Relaxed structures: Ta(110) on ZrO2(210) (polar orthorhombic hafnia structure)

The metal film is strained to fit the substrate, and the learned potential PET-MAD placed it. DFT then relaxed the substrate's upper half and the film's two nearest planes, with the rest of the film rigid.

The substrate's slab alone (64 O and 32 Zr atoms), relaxed in r2SCAN+rVV10:
96
Lattice="0 -10.1686 0 11.4129 -5.0843 0 0 0 28.6929" pbc="T T F"
O 10.273 -14.348 5.537
O 10.273 -9.264 5.537
O 4.438 -8.983 5.5
O 4.438 -3.899 5.5
Zr 5.986 -10.02 6.143
Zr 5.986 -4.936 6.143
O 7.579 -8.811 6.307
Zr 0.223 -8.08 6.309
O 7.579 -3.727 6.307
Zr 0.223 -2.996 6.309
O 7.705 -11.305 6.546
O 1.831 -9.231 6.485
O 7.705 -6.221 6.546
O 1.831 -4.147 6.485
O 1.883 -6.706 6.622
O 1.883 -1.622 6.622
O 5.22 -11.755 6.891
Zr 3.53 -7.872 6.917
O 5.22 -6.67 6.891
Zr 3.53 -2.788 6.917
Zr 9.207 -10.059 7.046
Zr 9.207 -4.975 7.046
O 10.495 -11.778 7.254
O 10.495 -6.694 7.254
O 11.137 -14.255 8.043
Zr 7.072 -12.623 7.973
O 5.668 -9.215 7.963
O 11.137 -9.17 8.043
Zr 7.072 -7.538 7.973
O 5.668 -4.131 7.963
Zr 1.585 -10.334 8.219
Zr 1.585 -5.25 8.219
O 3.166 -8.957 8.626
O 3.166 -3.873 8.626
O 8.581 -13.968 8.72
O 8.581 -8.883 8.72
O 3.269 -11.482 8.846
O 3.269 -6.398 8.846
O 8.648 -11.444 9.026
O 8.648 -6.36 9.026
Zr 10.329 -12.704 9.271
Zr 10.329 -7.62 9.271
O 0.803 -6.888 9.332
O 0.803 -1.804 9.332
O 5.906 -12 9.575
Zr 4.773 -10.162 9.559
O 5.906 -6.916 9.575
Zr 4.773 -5.077 9.559
O 1.315 -9.414 10.287
Zr 2.507 -7.689 10.34
O 1.315 -4.33 10.287
Zr 2.507 -2.604 10.34
Zr 8.429 -10.09 10.595
O 6.511 -9.416 10.562
Zr 8.429 -5.006 10.595
O 6.511 -4.331 10.562
O 10.08 -13.939 10.899
O 10.08 -8.855 10.899
O 4.034 -8.963 11.067
O 4.034 -3.879 11.067
O 10.137 -11.38 11.183
O 10.137 -6.295 11.183
O 4.136 -11.521 11.284
O 4.136 -6.437 11.284
Zr 5.737 -7.774 11.679
Zr 5.737 -2.69 11.679
O 7.588 -11.665 11.843
O 7.588 -6.58 11.843
O 1.633 -6.653 11.924
O 1.633 -1.569 11.924
Zr 0.231 -10.062 11.955
Zr 0.231 -4.978 11.955
O 8.211 -9.174 12.627
O 8.211 -4.09 12.627
Zr 9.503 -12.56 12.857
Zr 9.503 -7.475 12.857
Zr 3.785 -10.411 12.971
O 2.081 -9.193 12.969
Zr 3.785 -5.327 12.971
O 2.081 -4.109 12.969
O 5.418 -9.227 13.276
O 5.418 -4.143 13.276
O 11.006 -13.818 13.368
O 5.485 -11.752 13.414
O 11.006 -8.733 13.368
O 5.485 -6.667 13.414
O 11.149 -11.326 13.601
Zr 7.084 -10.582 13.564
O 11.149 -6.241 13.601
Zr 7.084 -5.498 13.564
Zr 1.323 -7.461 13.743
Zr 1.323 -2.377 13.743
O 8.453 -11.751 14.357
O 8.453 -6.667 14.357
O 2.863 -6.419 14.394
O 2.863 -1.335 14.394

The strained film alone (60 Ta atoms), relaxed in r2SCAN+rVV10:
60
Lattice="0 -10.1686 0 11.4129 -5.0843 0 0 0 28.6929" pbc="T T F"
Ta 9.668 -13.499 16.86
Ta 7.386 -11.804 16.86
Ta 0.538 -10.11 16.86
Ta 5.103 -10.11 16.86
Ta 9.668 -10.11 16.86
Ta 2.82 -8.415 16.86
Ta 7.386 -8.415 16.86
Ta 0.538 -6.72 16.86
Ta 5.103 -6.72 16.86
Ta 9.668 -6.72 16.86
Ta 2.82 -5.025 16.86
Ta 7.386 -5.025 16.86
Ta 0.538 -3.331 16.86
Ta 5.103 -3.331 16.86
Ta 2.82 -1.636 16.86
Ta 5.103 -11.805 19.065
Ta 9.668 -11.805 19.065
Ta 2.821 -10.11 19.065
Ta 7.386 -10.11 19.065
Ta 0.538 -8.415 19.065
Ta 5.103 -8.415 19.065
Ta 9.668 -8.415 19.065
Ta 2.821 -6.72 19.065
Ta 7.386 -6.72 19.065
Ta 0.538 -5.026 19.065
Ta 5.103 -5.026 19.065
Ta 9.668 -5.025 19.065
Ta 2.821 -3.331 19.065
Ta 7.386 -3.331 19.064
Ta 0.538 -1.636 19.065
Ta 9.669 -13.499 21.36
Ta 7.386 -11.805 21.36
Ta 0.539 -10.11 21.36
Ta 5.104 -10.11 21.36
Ta 9.669 -10.11 21.36
Ta 2.821 -8.415 21.36
Ta 7.386 -8.415 21.36
Ta 0.539 -6.72 21.36
Ta 5.104 -6.72 21.36
Ta 9.669 -6.72 21.36
Ta 2.821 -5.026 21.36
Ta 7.386 -5.026 21.36
Ta 0.539 -3.331 21.36
Ta 5.104 -3.331 21.36
Ta 2.821 -1.636 21.36
Ta 5.104 -11.805 23.69
Ta 9.669 -11.805 23.69
Ta 2.821 -10.11 23.69
Ta 7.386 -10.11 23.69
Ta 0.539 -8.415 23.69
Ta 5.104 -8.415 23.69
Ta 9.669 -8.415 23.69
Ta 2.821 -6.72 23.69
Ta 7.386 -6.72 23.69
Ta 0.539 -5.026 23.69
Ta 5.104 -5.026 23.69
Ta 9.669 -5.026 23.69
Ta 2.821 -3.331 23.69
Ta 7.386 -3.331 23.69
Ta 0.539 -1.636 23.69
